Relaxed surfaces of MoCoP (P-62m)

Miller indices refer to the conventional cell with roughly a = 5.7 Å, c = 3.8 Å. A slab's termination, or an adsorbate's site, needn't be the most stable one. Unless it was free, the lattice is the bulk crystal's, which may come from another functional.

A (11-21) slab (12 Co, 12 Mo and 12 P atoms), relaxed in RPBE with the first 20 atoms held:
36
Lattice="6.9518 0 0 -0.3828 6.9413 0 0 0 22.6644" pbc="T T F"
P 5.611 3.356 6.041
P 3.042 5.787 6.041
Mo 4.155 1.154 6.415
Mo 0.924 4.212 6.415
Co 6.794 1.604 6.703
Co 1.228 6.873 6.703
Mo 5.604 5.921 6.82
P 2.061 2.178 7.119
Co 3.719 3.93 7.083
P 5.538 0.955 8.35
P 0.648 5.582 8.35
Mo 6.123 3.467 8.56
Mo 3.125 6.305 8.56
Co 3.721 2.045 8.943
Co 1.837 3.828 8.943
Mo 1.063 1.123 9.083
P 4.124 4.358 9.505
Co 5.783 6.111 9.473
P 3.093 0.82 10.66
P 0.648 3.134 10.66
Mo 5.557 1.556 10.897
Mo 1.248 5.635 10.897
Co 5.734 4.188 11.27
Co 3.866 5.956 11.27
Mo 3.134 3.311 11.399
Co 1.264 1.336 11.751
P 6.178 6.529 11.763
Mo 3.747 0.855 13.1
Mo 0.648 3.789 13.1
P 5.203 2.989 13.189
P 2.698 5.36 13.189
Co 6.332 1.138 13.483
Co 0.787 6.385 13.483
Mo 5.192 5.486 13.565
Co 3.17 3.35 13.913
P 1.599 1.689 14.018

A (11-21) slab with N added as an adsorbate (12 Co, 12 Mo, 1 N and 12 P atoms), relaxed in RPBE with the first 20 atoms held:
37
Lattice="6.9518 0 0 -0.3828 6.9413 0 0 0 22.6644" pbc="T T F"
P 5.611 3.356 6.041
P 3.042 5.787 6.041
Mo 4.155 1.154 6.415
Mo 0.924 4.212 6.415
Co 6.794 1.604 6.703
Co 1.228 6.873 6.703
Mo 5.604 5.921 6.82
P 2.061 2.178 7.119
Co 3.719 3.93 7.083
P 5.538 0.955 8.35
P 0.648 5.582 8.35
Mo 6.123 3.467 8.56
Mo 3.125 6.305 8.56
Co 3.721 2.045 8.943
Co 1.837 3.828 8.943
Mo 1.063 1.123 9.083
P 4.124 4.358 9.505
Co 5.783 6.111 9.473
P 3.093 0.82 10.66
P 0.648 3.134 10.66
Mo 5.548 1.554 10.908
Mo 1.24 5.637 10.885
Co 5.749 4.22 11.243
Co 3.872 5.989 11.288
Mo 3.148 3.3 11.39
Co 1.277 1.333 11.767
P 6.182 6.52 11.785
P 5.211 3.037 13.138
Mo 0.656 3.742 13.092
P 2.656 5.325 13.092
Mo 3.78 0.839 13.234
Co 0.821 6.382 13.457
Co 6.381 1.203 13.558
Mo 5.136 5.532 13.661
Co 3.198 3.395 13.91
P 1.64 1.713 14.051
N 5.103 0.239 14.562

A (11-21) slab with N added as an adsorbate (12 Co, 12 Mo, 1 N and 12 P atoms), relaxed in RPBE with the first 20 atoms held:
37
Lattice="6.9518 0 0 -0.3828 6.9413 0 0 0 22.6644" pbc="T T F"
P 5.611 3.356 6.041
P 3.042 5.787 6.041
Mo 4.155 1.154 6.415
Mo 0.924 4.212 6.415
Co 6.794 1.604 6.703
Co 1.228 6.873 6.703
Mo 5.604 5.921 6.82
P 2.061 2.178 7.119
Co 3.719 3.93 7.083
P 5.538 0.955 8.35
P 0.648 5.582 8.35
Mo 6.123 3.467 8.56
Mo 3.125 6.305 8.56
Co 3.721 2.045 8.943
Co 1.837 3.828 8.943
Mo 1.063 1.123 9.083
P 4.124 4.358 9.505
Co 5.783 6.111 9.473
P 3.093 0.82 10.66
P 0.648 3.134 10.66
Mo 5.567 1.565 10.873
Mo 1.256 5.645 10.873
Co 5.754 4.208 11.254
Co 3.885 5.977 11.254
Mo 3.136 3.314 11.408
P 6.189 6.54 11.713
Co 1.272 1.344 11.769
Mo 3.692 0.889 13.076
Mo 0.684 3.736 13.076
P 5.211 2.966 13.156
P 2.675 5.366 13.156
Co 6.372 1.157 13.602
Mo 5.199 5.494 13.613
Co 0.804 6.426 13.602
P 1.691 1.787 14.04
Co 3.244 3.428 13.959
N 6.208 6.56 14.708
